Relaxed surfaces of CZr2Br2 (P-3m1)

Miller indices refer to the conventional cell with roughly a = 3.5 Å, c = 9.5 Å. A slab's termination, or an adsorbate's site, needn't be the most stable one. Unless it was free, the lattice is the bulk crystal's, which may come from another functional.

A (0001) slab (4 Br, 2 C and 4 Zr atoms), relaxed in r2SCAN+D4:
10
Lattice="3.4989 0 0 -1.7494 3.0301 0 0 0 30.8117" pbc="T T F"
Br 0 2.02 7.499
Zr 1.749 1.01 9.437
C 0 0 10.613
Zr 0 2.02 11.789
Br 1.749 1.01 13.725
Br 0 2.02 17.087
Zr 1.749 1.01 19.023
C 0 0 20.199
Zr 0 2.02 21.375
Br 1.749 1.01 23.313
